Relaxed structures from a DFT study of an adlayer of atomic H on Rh(111)

They can include metastable forms and reference structures, such as a clean host or a free molecule. Learned potentials proposed many of the starting structures, and made any amorphous part.

A slab (H10Rh64), relaxed in rev-vdW-DF2 with the first 32 atoms held:
74
Lattice="10.7803 0 0 -5.3901 9.336 0 0 0 22.5" pbc="T T F"
Rh 0 1.556 6
Rh 2.695 1.556 6
Rh 5.39 1.556 6
Rh 8.085 1.556 6
Rh -1.347 3.89 6
Rh 1.347 3.89 6
Rh 4.043 3.89 6
Rh 6.738 3.89 6
Rh -2.695 6.224 6
Rh 0 6.224 6
Rh 2.695 6.224 6
Rh 5.39 6.224 6
Rh -4.043 8.558 6
Rh -1.348 8.558 6
Rh 1.348 8.558 6
Rh 4.043 8.558 6
Rh 1.347 0.778 8.2
Rh 4.043 0.778 8.2
Rh 6.738 0.778 8.2
Rh 9.433 0.778 8.2
Rh 0 3.112 8.2
Rh 2.695 3.112 8.2
Rh 5.39 3.112 8.2
Rh 8.085 3.112 8.2
Rh -1.347 5.446 8.2
Rh 1.347 5.446 8.2
Rh 4.043 5.446 8.2
Rh 6.738 5.446 8.2
Rh -2.695 7.78 8.2
Rh 0 7.78 8.2
Rh 2.695 7.78 8.2
Rh 5.39 7.78 8.2
Rh -0.001 0.003 10.367
Rh 5.389 0.001 10.368
Rh 8.082 0.002 10.367
Rh 1.345 2.336 10.369
Rh 4.041 2.336 10.369
Rh 6.735 2.334 10.367
Rh 9.43 2.334 10.37
Rh -2.697 4.671 10.36
Rh -0.001 4.67 10.369
Rh 2.692 4.667 10.369
Rh 5.387 4.67 10.368
Rh -1.349 7.003 10.367
Rh 1.346 7.003 10.369
Rh 4.044 7.003 10.361
Rh 6.735 7.003 10.373
Rh -2.699 9.334 10.362
Rh 2.685 1.533 12.546
Rh -1.385 3.912 12.548
Rh 2.709 6.243 12.547
Rh 0.002 1.556 12.578
Rh 5.363 1.556 12.579
Rh 8.076 1.577 12.576
Rh 1.338 3.895 12.609
Rh 4.032 3.909 12.579
Rh 6.754 3.891 12.568
Rh -2.677 6.207 12.577
Rh -0.02 6.224 12.579
Rh 5.347 6.22 12.577
Rh 4.014 8.546 12.569
Rh -4.049 8.597 12.579
Rh -1.369 8.589 12.569
Rh 1.352 8.554 12.575
H 6.722 0.785 13.549
H 9.419 0.778 13.544
H -0.029 3.124 13.548
H 5.387 3.124 13.545
H 6.735 5.436 13.542
H -2.698 7.805 13.545
H -0.018 7.794 13.543
H 5.357 7.785 13.546
H 2.688 3.103 13.55
H 1.346 5.462 13.55

A slab (H12Rh64), relaxed in rev-vdW-DF2 with the first 32 atoms held:
76
Lattice="10.7803 0 0 -5.3901 9.336 0 0 0 22.5" pbc="T T F"
Rh 0 1.556 6
Rh 2.695 1.556 6
Rh 5.39 1.556 6
Rh 8.085 1.556 6
Rh -1.347 3.89 6
Rh 1.347 3.89 6
Rh 4.043 3.89 6
Rh 6.738 3.89 6
Rh -2.695 6.224 6
Rh 0 6.224 6
Rh 2.695 6.224 6
Rh 5.39 6.224 6
Rh -4.043 8.558 6
Rh -1.348 8.558 6
Rh 1.348 8.558 6
Rh 4.043 8.558 6
Rh 1.347 0.778 8.2
Rh 4.043 0.778 8.2
Rh 6.738 0.778 8.2
Rh 9.433 0.778 8.2
Rh 0 3.112 8.2
Rh 2.695 3.112 8.2
Rh 5.39 3.112 8.2
Rh 8.085 3.112 8.2
Rh -1.347 5.446 8.2
Rh 1.347 5.446 8.2
Rh 4.043 5.446 8.2
Rh 6.738 5.446 8.2
Rh -2.695 7.78 8.2
Rh 0 7.78 8.2
Rh 2.695 7.78 8.2
Rh 5.39 7.78 8.2
Rh 2.695 0.002 10.367
Rh 5.387 0.001 10.366
Rh 8.086 0.002 10.367
Rh 10.778 0.001 10.366
Rh -1.349 2.336 10.373
Rh 1.346 2.334 10.368
Rh 4.042 2.336 10.373
Rh 6.737 2.334 10.367
Rh -2.695 4.67 10.367
Rh -0.003 4.668 10.366
Rh 2.696 4.67 10.367
Rh 5.388 4.669 10.366
Rh -1.349 7.004 10.373
Rh 1.346 7.002 10.368
Rh 4.042 7.004 10.373
Rh 6.736 7.002 10.367
Rh 0.015 1.548 12.576
Rh 2.659 1.55 12.579
Rh 5.405 1.548 12.576
Rh 8.049 1.55 12.579
Rh -1.358 3.905 12.605
Rh 1.337 3.912 12.569
Rh 4.032 3.905 12.605
Rh 6.727 3.912 12.569
Rh -2.731 6.218 12.579
Rh 0.015 6.216 12.576
Rh 2.659 6.218 12.579
Rh 5.405 6.216 12.576
Rh -4.053 8.58 12.569
Rh -1.358 8.573 12.605
Rh 1.337 8.58 12.569
Rh 4.032 8.573 12.605
H 4.034 0.779 13.563
H 9.42 0.779 13.562
H 0.007 3.12 13.554
H 2.674 3.123 13.555
H 5.396 3.121 13.553
H 8.062 3.12 13.555
H -1.36 5.448 13.563
H 4.033 5.447 13.562
H -2.717 7.789 13.555
H 0.007 7.788 13.553
H 2.673 7.789 13.555
H 5.396 7.789 13.553

A slab (H12Rh64), relaxed in rev-vdW-DF2 with the first 32 atoms held:
76
Lattice="10.7803 0 0 -5.3901 9.336 0 0 0 22.5" pbc="T T F"
Rh 0 1.556 6
Rh 2.695 1.556 6
Rh 5.39 1.556 6
Rh 8.085 1.556 6
Rh -1.347 3.89 6
Rh 1.347 3.89 6
Rh 4.043 3.89 6
Rh 6.738 3.89 6
Rh -2.695 6.224 6
Rh 0 6.224 6
Rh 2.695 6.224 6
Rh 5.39 6.224 6
Rh -4.043 8.558 6
Rh -1.348 8.558 6
Rh 1.348 8.558 6
Rh 4.043 8.558 6
Rh 1.347 0.778 8.2
Rh 4.043 0.778 8.2
Rh 6.738 0.778 8.2
Rh 9.433 0.778 8.2
Rh 0 3.112 8.2
Rh 2.695 3.112 8.2
Rh 5.39 3.112 8.2
Rh 8.085 3.112 8.2
Rh -1.347 5.446 8.2
Rh 1.347 5.446 8.2
Rh 4.043 5.446 8.2
Rh 6.738 5.446 8.2
Rh -2.695 7.78 8.2
Rh 0 7.78 8.2
Rh 2.695 7.78 8.2
Rh 5.39 7.78 8.2
Rh 0 0.002 10.374
Rh 5.39 0.001 10.357
Rh 8.09 0.004 10.367
Rh -1.35 2.336 10.377
Rh 1.341 2.336 10.368
Rh 4.043 2.338 10.358
Rh 6.741 2.339 10.372
Rh -0.006 4.665 10.374
Rh 2.693 4.668 10.364
Rh 5.395 4.67 10.373
Rh 8.083 4.666 10.377
Rh -1.353 6.998 10.366
Rh 1.347 6.998 10.356
Rh 4.048 7.003 10.366
Rh 6.736 7.002 10.375
Rh -2.701 9.334 10.368
Rh 2.712 1.574 12.543
Rh 1.324 8.539 12.538
Rh -1.329 8.578 12.545
Rh 5.342 1.537 12.568
Rh 8.067 1.544 12.607
Rh 0.005 1.567 12.608
Rh -1.356 3.896 12.609
Rh 1.365 3.883 12.578
Rh 4.002 3.87 12.571
Rh 6.717 3.892 12.607
Rh -2.692 6.238 12.603
Rh 5.364 6.237 12.6
Rh -0.001 6.266 12.572
Rh 2.672 6.256 12.563
Rh -4.036 8.573 12.612
Rh 4.003 8.552 12.572
H 6.696 0.746 13.543
H 4.005 5.45 13.544
H 1.349 5.476 13.546
H 1.371 0.799 13.566
H 9.416 0.771 13.566
H 0.01 3.116 13.575
H 5.342 3.089 13.556
H 8.071 3.114 13.577
H -1.341 5.469 13.567
H 6.725 5.457 13.567
H -2.673 7.8 13.564
H 5.362 7.789 13.564

A slab (H12Rh64), relaxed in rev-vdW-DF2 with the first 32 atoms held:
76
Lattice="10.7803 0 0 -5.3901 9.336 0 0 0 22.5" pbc="T T F"
Rh 0 1.556 6
Rh 2.695 1.556 6
Rh 5.39 1.556 6
Rh 8.085 1.556 6
Rh -1.347 3.89 6
Rh 1.347 3.89 6
Rh 4.043 3.89 6
Rh 6.738 3.89 6
Rh -2.695 6.224 6
Rh 0 6.224 6
Rh 2.695 6.224 6
Rh 5.39 6.224 6
Rh -4.043 8.558 6
Rh -1.348 8.558 6
Rh 1.348 8.558 6
Rh 4.043 8.558 6
Rh 1.347 0.778 8.2
Rh 4.043 0.778 8.2
Rh 6.738 0.778 8.2
Rh 9.433 0.778 8.2
Rh 0 3.112 8.2
Rh 2.695 3.112 8.2
Rh 5.39 3.112 8.2
Rh 8.085 3.112 8.2
Rh -1.347 5.446 8.2
Rh 1.347 5.446 8.2
Rh 4.043 5.446 8.2
Rh 6.738 5.446 8.2
Rh -2.695 7.78 8.2
Rh 0 7.78 8.2
Rh 2.695 7.78 8.2
Rh 5.39 7.78 8.2
Rh 0 -0.001 10.366
Rh -1.349 2.334 10.362
Rh 1.347 2.335 10.367
Rh 4.041 2.333 10.368
Rh 6.736 2.335 10.367
Rh -2.696 4.672 10.368
Rh 0 4.673 10.368
Rh 2.691 4.669 10.365
Rh 5.392 4.669 10.368
Rh -4.041 7.003 10.376
Rh -1.349 7.001 10.374
Rh 1.344 7.003 10.375
Rh 4.042 7.005 10.367
Rh -2.695 9.333 10.366
Rh -0.001 9.334 10.367
Rh 2.692 9.334 10.367
Rh -0.026 1.573 12.576
Rh 2.698 1.556 12.575
Rh 5.367 1.556 12.574
Rh 8.089 1.572 12.572
Rh -1.356 3.876 12.568
Rh 1.336 3.891 12.569
Rh 4.032 3.912 12.577
Rh 6.731 3.891 12.569
Rh -2.706 6.216 12.609
Rh -0.01 6.217 12.611
Rh 2.711 6.213 12.576
Rh 5.352 6.216 12.58
Rh -4.055 8.578 12.602
Rh -1.361 8.594 12.57
Rh 1.337 8.577 12.603
Rh 4.031 8.568 12.565
H 5.378 3.118 13.55
H 1.338 0.793 13.569
H 6.72 0.789 13.568
H 9.43 2.333 13.595
H 2.69 3.119 13.552
H -1.357 5.432 13.579
H 1.351 5.437 13.563
H 6.713 5.436 13.562
H -2.698 7.804 13.56
H -0.017 7.806 13.559
H 2.698 7.783 13.553
H 5.364 7.784 13.555

A slab (H12Rh64), relaxed in rev-vdW-DF2 with the first 32 atoms held:
76
Lattice="10.7803 0 0 -5.3901 9.336 0 0 0 22.5" pbc="T T F"
Rh 0 1.556 6
Rh 2.695 1.556 6
Rh 5.39 1.556 6
Rh 8.085 1.556 6
Rh -1.347 3.89 6
Rh 1.347 3.89 6
Rh 4.043 3.89 6
Rh 6.738 3.89 6
Rh -2.695 6.224 6
Rh 0 6.224 6
Rh 2.695 6.224 6
Rh 5.39 6.224 6
Rh -4.043 8.558 6
Rh -1.348 8.558 6
Rh 1.348 8.558 6
Rh 4.043 8.558 6
Rh 1.347 0.778 8.2
Rh 4.043 0.778 8.2
Rh 6.738 0.778 8.2
Rh 9.433 0.778 8.2
Rh 0 3.112 8.2
Rh 2.695 3.112 8.2
Rh 5.39 3.112 8.2
Rh 8.085 3.112 8.2
Rh -1.347 5.446 8.2
Rh 1.347 5.446 8.2
Rh 4.043 5.446 8.2
Rh 6.738 5.446 8.2
Rh -2.695 7.78 8.2
Rh 0 7.78 8.2
Rh 2.695 7.78 8.2
Rh 5.39 7.78 8.2
Rh 0 -0.001 10.37
Rh 5.388 0.002 10.366
Rh 8.087 0.003 10.365
Rh 1.344 2.332 10.366
Rh 4.044 2.337 10.367
Rh 6.736 2.339 10.373
Rh 9.429 2.333 10.367
Rh -0.006 4.669 10.357
Rh 2.695 4.668 10.365
Rh 5.392 4.669 10.376
Rh 8.079 4.671 10.376
Rh -1.356 7.003 10.373
Rh 1.346 7.004 10.355
Rh 4.046 7.004 10.366
Rh 6.737 7.001 10.378
Rh -2.697 9.334 10.368
Rh 1.312 3.908 12.548
Rh 2.657 6.245 12.545
Rh 5.353 1.545 12.571
Rh -0.007 1.589 12.579
Rh 2.696 1.556 12.572
Rh 8.083 1.555 12.601
Rh -1.317 3.885 12.569
Rh 4.012 3.894 12.605
Rh 6.727 3.894 12.604
Rh -2.695 6.228 12.609
Rh 0.032 6.206 12.567
Rh 5.361 6.239 12.605
Rh 1.355 8.542 12.565
Rh -4.044 8.573 12.607
Rh -1.35 8.59 12.574
Rh 4.008 8.552 12.573
H 6.721 0.761 13.545
H 0.018 7.775 13.539
H 1.351 0.798 13.564
H 9.413 0.789 13.564
H 2.667 3.115 13.554
H 5.366 3.101 13.562
H 8.101 3.115 13.556
H -1.313 5.433 13.554
H 4.002 5.464 13.56
H 6.727 5.454 13.573
H -2.689 7.799 13.57
H 5.367 7.788 13.567

A slab (H16Rh64), relaxed in rev-vdW-DF2 with the first 32 atoms held:
80
Lattice="10.7803 0 0 -5.3901 9.336 0 0 0 22.5" pbc="T T F"
Rh 0 1.556 6
Rh 2.695 1.556 6
Rh 5.39 1.556 6
Rh 8.085 1.556 6
Rh -1.347 3.89 6
Rh 1.347 3.89 6
Rh 4.043 3.89 6
Rh 6.738 3.89 6
Rh -2.695 6.224 6
Rh 0 6.224 6
Rh 2.695 6.224 6
Rh 5.39 6.224 6
Rh -4.043 8.558 6
Rh -1.348 8.558 6
Rh 1.348 8.558 6
Rh 4.043 8.558 6
Rh 1.347 0.778 8.2
Rh 4.043 0.778 8.2
Rh 6.738 0.778 8.2
Rh 9.433 0.778 8.2
Rh 0 3.112 8.2
Rh 2.695 3.112 8.2
Rh 5.39 3.112 8.2
Rh 8.085 3.112 8.2
Rh -1.347 5.446 8.2
Rh 1.347 5.446 8.2
Rh 4.043 5.446 8.2
Rh 6.738 5.446 8.2
Rh -2.695 7.78 8.2
Rh 0 7.78 8.2
Rh 2.695 7.78 8.2
Rh 5.39 7.78 8.2
Rh -0.001 0 10.37
Rh 2.695 0 10.37
Rh 5.39 0 10.37
Rh 8.085 0 10.37
Rh -1.348 2.334 10.37
Rh 1.347 2.334 10.37
Rh 4.042 2.334 10.37
Rh 6.737 2.334 10.37
Rh -2.696 4.668 10.37
Rh -0.001 4.668 10.37
Rh 2.694 4.668 10.37
Rh 5.39 4.668 10.37
Rh -4.043 7.002 10.37
Rh -1.348 7.002 10.37
Rh 1.347 7.002 10.37
Rh 4.042 7.002 10.37
Rh -0.01 1.561 12.6
Rh 2.685 1.561 12.6
Rh 5.38 1.561 12.6
Rh 8.075 1.561 12.6
Rh -1.357 3.895 12.6
Rh 1.338 3.895 12.6
Rh 4.033 3.895 12.6
Rh 6.728 3.895 12.6
Rh -2.705 6.229 12.6
Rh -0.01 6.229 12.6
Rh 2.685 6.229 12.6
Rh 5.38 6.229 12.6
Rh -4.053 8.563 12.6
Rh -1.357 8.563 12.6
Rh 1.338 8.563 12.6
Rh 4.033 8.563 12.6
H 1.347 0.778 13.577
H 4.042 0.778 13.577
H 6.737 0.778 13.577
H 9.432 0.778 13.577
H 0 3.112 13.576
H 2.694 3.112 13.577
H 5.389 3.112 13.577
H 8.085 3.112 13.577
H -1.348 5.446 13.577
H 1.347 5.446 13.577
H 4.042 5.446 13.577
H 6.737 5.446 13.577
H -2.696 7.78 13.577
H 0 7.78 13.577
H 2.695 7.78 13.577
H 5.389 7.78 13.577

A slab (H16Rh64), relaxed in rev-vdW-DF2 with the first 32 atoms held:
80
Lattice="10.7803 0 0 -5.3901 9.336 0 0 0 22.5" pbc="T T F"
Rh 0 1.556 6
Rh 2.695 1.556 6
Rh 5.39 1.556 6
Rh 8.085 1.556 6
Rh -1.347 3.89 6
Rh 1.347 3.89 6
Rh 4.043 3.89 6
Rh 6.738 3.89 6
Rh -2.695 6.224 6
Rh 0 6.224 6
Rh 2.695 6.224 6
Rh 5.39 6.224 6
Rh -4.043 8.558 6
Rh -1.348 8.558 6
Rh 1.348 8.558 6
Rh 4.043 8.558 6
Rh 1.347 0.778 8.2
Rh 4.043 0.778 8.2
Rh 6.738 0.778 8.2
Rh 9.433 0.778 8.2
Rh 0 3.112 8.2
Rh 2.695 3.112 8.2
Rh 5.39 3.112 8.2
Rh 8.085 3.112 8.2
Rh -1.347 5.446 8.2
Rh 1.347 5.446 8.2
Rh 4.043 5.446 8.2
Rh 6.738 5.446 8.2
Rh -2.695 7.78 8.2
Rh 0 7.78 8.2
Rh 2.695 7.78 8.2
Rh 5.39 7.78 8.2
Rh 2.692 0.002 10.359
Rh 5.387 0.002 10.359
Rh 8.082 0.002 10.359
Rh 10.777 0.002 10.359
Rh 1.345 2.336 10.359
Rh 4.04 2.336 10.359
Rh 6.735 2.336 10.359
Rh 9.43 2.336 10.359
Rh -0.003 4.67 10.359
Rh 2.692 4.67 10.359
Rh 5.387 4.67 10.359
Rh 8.082 4.67 10.359
Rh -1.351 7.004 10.359
Rh 1.345 7.004 10.359
Rh 4.04 7.004 10.359
Rh 6.735 7.004 10.359
Rh -0.012 1.563 12.606
Rh 2.683 1.563 12.606
Rh 5.378 1.563 12.606
Rh 8.073 1.563 12.606
Rh -1.359 3.897 12.606
Rh 1.336 3.897 12.606
Rh 4.031 3.897 12.606
Rh 6.726 3.897 12.606
Rh -2.707 6.231 12.606
Rh -0.012 6.231 12.606
Rh 2.683 6.231 12.606
Rh 5.378 6.231 12.606
Rh -4.055 8.565 12.606
Rh -1.359 8.565 12.606
Rh 1.336 8.565 12.606
Rh 4.031 8.565 12.606
H 2.69 0.003 13.578
H 5.385 0.004 13.578
H 8.079 0.003 13.578
H 10.775 0.004 13.578
H 1.342 2.337 13.578
H 4.037 2.337 13.578
H 6.732 2.337 13.578
H 9.427 2.337 13.578
H -0.006 4.672 13.578
H 2.69 4.672 13.578
H 5.385 4.671 13.578
H 8.08 4.671 13.578
H -1.353 7.006 13.578
H 1.342 7.006 13.578
H 4.037 7.006 13.578
H 6.732 7.006 13.579

A slab (H16Rh64), relaxed in rev-vdW-DF2 with the first 32 atoms held:
80
Lattice="10.7803 0 0 -5.3901 9.336 0 0 0 22.5" pbc="T T F"
Rh 0 1.556 6
Rh 2.695 1.556 6
Rh 5.39 1.556 6
Rh 8.085 1.556 6
Rh -1.347 3.89 6
Rh 1.347 3.89 6
Rh 4.043 3.89 6
Rh 6.738 3.89 6
Rh -2.695 6.224 6
Rh 0 6.224 6
Rh 2.695 6.224 6
Rh 5.39 6.224 6
Rh -4.043 8.558 6
Rh -1.348 8.558 6
Rh 1.348 8.558 6
Rh 4.043 8.558 6
Rh 1.347 0.778 8.2
Rh 4.043 0.778 8.2
Rh 6.738 0.778 8.2
Rh 9.433 0.778 8.2
Rh 0 3.112 8.2
Rh 2.695 3.112 8.2
Rh 5.39 3.112 8.2
Rh 8.085 3.112 8.2
Rh -1.347 5.446 8.2
Rh 1.347 5.446 8.2
Rh 4.043 5.446 8.2
Rh 6.738 5.446 8.2
Rh -2.695 7.78 8.2
Rh 0 7.78 8.2
Rh 2.695 7.78 8.2
Rh 5.39 7.78 8.2
Rh 2.695 0 10.37
Rh -1.327 2.322 10.354
Rh 1.351 2.334 10.374
Rh 4.038 2.334 10.374
Rh 6.715 2.323 10.354
Rh -2.697 4.693 10.354
Rh 0.009 4.675 10.367
Rh 2.694 4.668 10.374
Rh 5.378 4.675 10.369
Rh -4.045 7.006 10.374
Rh -1.346 7.006 10.374
Rh 1.348 7.002 10.373
Rh 4.042 7.003 10.374
Rh -5.389 9.333 10.374
Rh -0.002 9.333 10.374
Rh 2.694 9.325 10.367
H 8.083 3.114 11.667
Rh 8.075 1.543 12.618
Rh -0.011 1.562 12.614
Rh 2.684 1.562 12.6
Rh 5.381 1.561 12.611
Rh -1.341 3.905 12.618
Rh 1.336 3.896 12.61
Rh 4.032 3.896 12.61
Rh 6.712 3.905 12.614
Rh -2.704 6.229 12.612
Rh -0.01 6.231 12.609
Rh 2.685 6.23 12.604
Rh 5.38 6.23 12.609
Rh -4.054 8.564 12.6
Rh -1.359 8.565 12.601
Rh 1.336 8.563 12.609
Rh 4.031 8.565 12.61
H 1.345 0.779 13.581
H 4.038 0.78 13.58
H 6.721 0.784 13.595
H 9.441 0.787 13.597
H -0.003 3.1 13.597
H 2.691 3.114 13.583
H 5.386 3.098 13.594
H 4.037 5.449 13.585
H -1.361 5.458 13.595
H 1.347 5.452 13.584
H 6.748 5.457 13.594
H -2.7 7.783 13.58
H -0.007 7.784 13.584
H 2.69 7.778 13.584
H 5.387 7.783 13.583

A slab (H16Rh64), relaxed in rev-vdW-DF2 with the first 32 atoms held:
80
Lattice="10.7803 0 0 -5.3901 9.336 0 0 0 22.5" pbc="T T F"
Rh 0 1.556 6
Rh 2.695 1.556 6
Rh 5.39 1.556 6
Rh 8.085 1.556 6
Rh -1.347 3.89 6
Rh 1.347 3.89 6
Rh 4.043 3.89 6
Rh 6.738 3.89 6
Rh -2.695 6.224 6
Rh 0 6.224 6
Rh 2.695 6.224 6
Rh 5.39 6.224 6
Rh -4.043 8.558 6
Rh -1.348 8.558 6
Rh 1.348 8.558 6
Rh 4.043 8.558 6
Rh 1.347 0.778 8.2
Rh 4.043 0.778 8.2
Rh 6.738 0.778 8.2
Rh 9.433 0.778 8.2
Rh 0 3.112 8.2
Rh 2.695 3.112 8.2
Rh 5.39 3.112 8.2
Rh 8.085 3.112 8.2
Rh -1.347 5.446 8.2
Rh 1.347 5.446 8.2
Rh 4.043 5.446 8.2
Rh 6.738 5.446 8.2
Rh -2.695 7.78 8.2
Rh 0 7.78 8.2
Rh 2.695 7.78 8.2
Rh 5.39 7.78 8.2
Rh 1.373 2.319 10.36
Rh 4.042 2.334 10.366
Rh 6.736 2.333 10.366
Rh 9.407 2.321 10.361
Rh -0.003 4.699 10.363
Rh 2.698 4.674 10.374
Rh 5.388 4.672 10.366
Rh 8.079 4.675 10.373
Rh -4.043 7.004 10.374
Rh -1.349 7.004 10.375
Rh 1.348 7.005 10.376
Rh 4.041 7.003 10.373
Rh -2.696 9.332 10.375
Rh -0.002 9.333 10.37
Rh 2.695 9.332 10.374
Rh 5.39 9.328 10.375
H 0.023 3.101 11.527
Rh 2.71 1.562 12.614
Rh 5.379 1.593 12.573
Rh 8.049 1.565 12.611
Rh 4.059 3.88 12.578
Rh 6.699 3.882 12.576
Rh -2.708 6.229 12.612
Rh -0.011 6.243 12.614
Rh 2.686 6.228 12.609
Rh 5.381 6.215 12.602
Rh -4.054 8.566 12.607
Rh -1.358 8.566 12.609
Rh 1.334 8.568 12.608
Rh 4.03 8.564 12.604
Rh -0.012 1.551 12.658
Rh -1.375 3.904 12.66
Rh 1.351 3.902 12.665
H 1.36 0.774 13.595
H 4.052 0.793 13.582
H 6.72 0.793 13.58
H 9.413 0.77 13.593
H 2.726 3.104 13.594
H 8.046 3.104 13.593
H 4.051 5.435 13.573
H 6.72 5.436 13.575
H -1.353 5.466 13.604
H 1.351 5.463 13.604
H -2.703 7.786 13.587
H -0.004 7.789 13.591
H 2.691 7.782 13.582
H 5.384 7.776 13.575
H 0.005 3.109 13.664

A slab (H20Rh64), relaxed in rev-vdW-DF2 with the first 32 atoms held:
84
Lattice="10.7803 0 0 -5.3901 9.336 0 0 0 22.5" pbc="T T F"
Rh 0 1.556 6
Rh 2.695 1.556 6
Rh 5.39 1.556 6
Rh 8.085 1.556 6
Rh -1.347 3.89 6
Rh 1.347 3.89 6
Rh 4.043 3.89 6
Rh 6.738 3.89 6
Rh -2.695 6.224 6
Rh 0 6.224 6
Rh 2.695 6.224 6
Rh 5.39 6.224 6
Rh -4.043 8.558 6
Rh -1.348 8.558 6
Rh 1.348 8.558 6
Rh 4.043 8.558 6
Rh 1.347 0.778 8.2
Rh 4.043 0.778 8.2
Rh 6.738 0.778 8.2
Rh 9.433 0.778 8.2
Rh 0 3.112 8.2
Rh 2.695 3.112 8.2
Rh 5.39 3.112 8.2
Rh 8.085 3.112 8.2
Rh -1.347 5.446 8.2
Rh 1.347 5.446 8.2
Rh 4.043 5.446 8.2
Rh 6.738 5.446 8.2
Rh -2.695 7.78 8.2
Rh 0 7.78 8.2
Rh 2.695 7.78 8.2
Rh 5.39 7.78 8.2
Rh -0.003 0.039 10.367
Rh 2.692 0.039 10.367
Rh 5.387 0.039 10.367
Rh 8.082 0.039 10.367
Rh -1.349 2.338 10.382
Rh 1.346 2.338 10.382
Rh 4.041 2.338 10.382
Rh 6.737 2.338 10.382
Rh -0.001 4.657 10.38
Rh 2.694 4.658 10.38
Rh 5.389 4.657 10.38
Rh 8.084 4.658 10.38
Rh -1.347 6.976 10.363
Rh 1.348 6.976 10.363
Rh 4.043 6.976 10.363
Rh 6.738 6.976 10.363
H -2.666 7.848 11.559
H 0.03 7.847 11.559
H 2.724 7.848 11.559
H 5.42 7.847 11.559
Rh -0.011 1.571 12.627
Rh 2.684 1.571 12.627
Rh 5.379 1.571 12.627
Rh 8.074 1.571 12.627
Rh -1.358 3.893 12.618
Rh 1.337 3.893 12.618
Rh 4.032 3.893 12.618
Rh 6.727 3.893 12.618
Rh -2.704 6.201 12.686
Rh -0.009 6.201 12.686
Rh 2.686 6.201 12.686
Rh 5.381 6.201 12.686
Rh -4.053 8.565 12.741
Rh -1.358 8.565 12.741
Rh 1.337 8.565 12.741
Rh 4.032 8.565 12.741
H 1.348 0.822 13.633
H 4.044 0.822 13.633
H 6.739 0.822 13.633
H 9.434 0.822 13.633
H -0.001 3.115 13.6
H 2.694 3.115 13.6
H 5.389 3.115 13.6
H 8.085 3.115 13.6
H -1.345 5.412 13.643
H 1.349 5.412 13.643
H 4.045 5.412 13.643
H 6.74 5.412 13.643
H -2.688 7.763 13.727
H 0.006 7.763 13.727
H 2.702 7.763 13.727
H 5.397 7.763 13.727

A slab (H20Rh64), relaxed in rev-vdW-DF2 with the first 32 atoms held:
84
Lattice="10.7803 0 0 -5.3901 9.336 0 0 0 22.5" pbc="T T F"
Rh 0 1.556 6
Rh 2.695 1.556 6
Rh 5.39 1.556 6
Rh 8.085 1.556 6
Rh -1.347 3.89 6
Rh 1.347 3.89 6
Rh 4.043 3.89 6
Rh 6.738 3.89 6
Rh -2.695 6.224 6
Rh 0 6.224 6
Rh 2.695 6.224 6
Rh 5.39 6.224 6
Rh -4.043 8.558 6
Rh -1.348 8.558 6
Rh 1.348 8.558 6
Rh 4.043 8.558 6
Rh 1.347 0.778 8.2
Rh 4.043 0.778 8.2
Rh 6.738 0.778 8.2
Rh 9.433 0.778 8.2
Rh 0 3.112 8.2
Rh 2.695 3.112 8.2
Rh 5.39 3.112 8.2
Rh 8.085 3.112 8.2
Rh -1.347 5.446 8.2
Rh 1.347 5.446 8.2
Rh 4.043 5.446 8.2
Rh 6.738 5.446 8.2
Rh -2.695 7.78 8.2
Rh 0 7.78 8.2
Rh 2.695 7.78 8.2
Rh 5.39 7.78 8.2
Rh 2.693 0.003 10.369
Rh 5.387 0.002 10.37
Rh 1.353 2.333 10.387
Rh 4.037 2.333 10.372
Rh 6.73 2.339 10.369
Rh -1.35 2.362 10.361
Rh -0.02 4.65 10.386
Rh 2.716 4.647 10.379
Rh 5.388 4.671 10.369
Rh 8.082 4.67 10.37
Rh -1.356 7.007 10.369
Rh 1.345 7.03 10.361
Rh 4.048 7.001 10.387
Rh 6.732 7.001 10.372
Rh -5.369 9.315 10.379
Rh 2.675 9.318 10.386
H 9.441 0.684 11.459
H 1.356 5.355 11.46
Rh -0.003 1.569 12.628
Rh 2.693 1.554 12.602
Rh 5.385 1.559 12.608
Rh -1.373 3.901 12.618
Rh 4.054 3.886 12.607
Rh 6.728 3.898 12.599
Rh -2.701 6.227 12.608
Rh 2.692 6.237 12.628
Rh 5.388 6.222 12.602
Rh -4.032 8.554 12.607
Rh -1.357 8.566 12.599
Rh 1.322 8.569 12.618
Rh 8.064 1.575 12.651
Rh -0.021 6.243 12.651
Rh 1.343 3.883 12.929
Rh 4.038 8.551 12.93
H 1.36 0.768 13.588
H 4.052 0.77 13.587
H 6.728 0.78 13.607
H 2.788 3.063 13.64
H 5.405 3.107 13.59
H 8.065 3.123 13.609
H -1.357 5.448 13.607
H 4.055 5.436 13.588
H 6.747 5.438 13.587
H 5.483 7.731 13.64
H -2.68 7.775 13.59
H -0.021 7.792 13.609
H 9.424 0.862 13.691
H -0.089 3.081 13.652
H 1.339 5.53 13.692
H 2.606 7.75 13.652
H 1.35 3.864 14.481
H 4.046 8.531 14.481
